Relaxed crystal structures

Mn2Al3 (P4132), relaxed in r2SCAN:
{"group": "P4_132", "cell": {"a": 6.538}, "sites": [["Mn", "8c", 0.0638, 0.0638, 0.0638], ["Al", "12d", 0.125, 0.2011, 0.4511]]}

YMnAl (Imma), relaxed in r2SCAN:
{"group": "Imma", "cell": {"a": 5.651, "b": 5.47, "c": 7.823}, "sites": [["Mn", "4a", 0, 0, 0], ["Al", "4c", 0.25, 0.25, 0.25], ["Y", "4e", 0, 0.25, 0.6262]]}

ScMnAl (Imma), relaxed in r2SCAN:
{"group": "Imma", "cell": {"a": 5.385, "b": 5.239, "c": 7.494}, "sites": [["Mn", "4a", 0, 0, 0], ["Al", "4c", 0.25, 0.25, 0.25], ["Sc", "4e", 0, 0.25, 0.627]]}

MgMnAl (Imma), relaxed in r2SCAN:
{"group": "Imma", "cell": {"a": 5.284, "b": 5.367, "c": 7.261}, "sites": [["Mn", "4a", 0, 0, 0], ["Al", "4c", 0.25, 0.25, 0.25], ["Mg", "4e", 0, 0.25, 0.6306]]}

MnIrAl (P63/mmc), relaxed in r2SCAN:
{"group": "P6_3/mmc", "cell": {"a": 4.294, "c": 5.353}, "sites": [["Mn", "2a", 0, 0, 0], ["Al", "2c", "1/3", "2/3", 0.25], ["Ir", "2d", "1/3", "2/3", 0.75]]}

YMn2Al3 (Cmmm), relaxed in r2SCAN:
{"group": "Cmmm", "cell": {"a": 5.373, "b": 9.495, "c": 4.182}, "sites": [["Y", "2a", 0, 0, 0], ["Mn", "4f", 0.25, 0.25, 0.5], ["Al", "4i", 0, 0.3171, 0], ["Al", "2c", 0.5, 0, 0.5]]}

CaMnAl (Imma), relaxed in r2SCAN:
{"group": "Imma", "cell": {"a": 5.753, "b": 5.64, "c": 7.836}, "sites": [["Mn", "4a", 0, 0, 0], ["Al", "4c", 0.25, 0.25, 0.25], ["Ca", "4e", 0, 0.25, 0.6263]]}

YMnAl (P4122), relaxed in r2SCAN:
{"group": "P4_122", "cell": {"a": 5.571, "c": 7.748}, "sites": [["Mn", "4a", 0, 0.2356, 0], ["Al", "4b", 0.5, 0.2357, 0], ["Y", "4c", 0.2538, 0.2538, 0.375]]}

LuMnAl (P4122), relaxed in r2SCAN:
{"group": "P4_122", "cell": {"a": 5.447, "c": 7.562}, "sites": [["Mn", "4a", 0, 0.2328, 0], ["Al", "4b", 0.5, 0.2346, 0], ["Lu", "4c", 0.2528, 0.2528, 0.375]]}

LuMnAl (P4122), relaxed in PBE:
{"group": "P4_122", "cell": {"a": 5.358, "c": 7.421}, "sites": [["Mn", "4a", 0, 0.2138, 0], ["Al", "4b", 0.5, 0.231, 0], ["Lu", "4c", 0.2524, 0.2524, 0.375]]}

ScMnAl (P4122), relaxed in r2SCAN:
{"group": "P4_122", "cell": {"a": 5.325, "c": 7.379}, "sites": [["Mn", "4a", 0, 0.2304, 0], ["Al", "4b", 0.5, 0.2331, 0], ["Sc", "4c", 0.2527, 0.2527, 0.375]]}
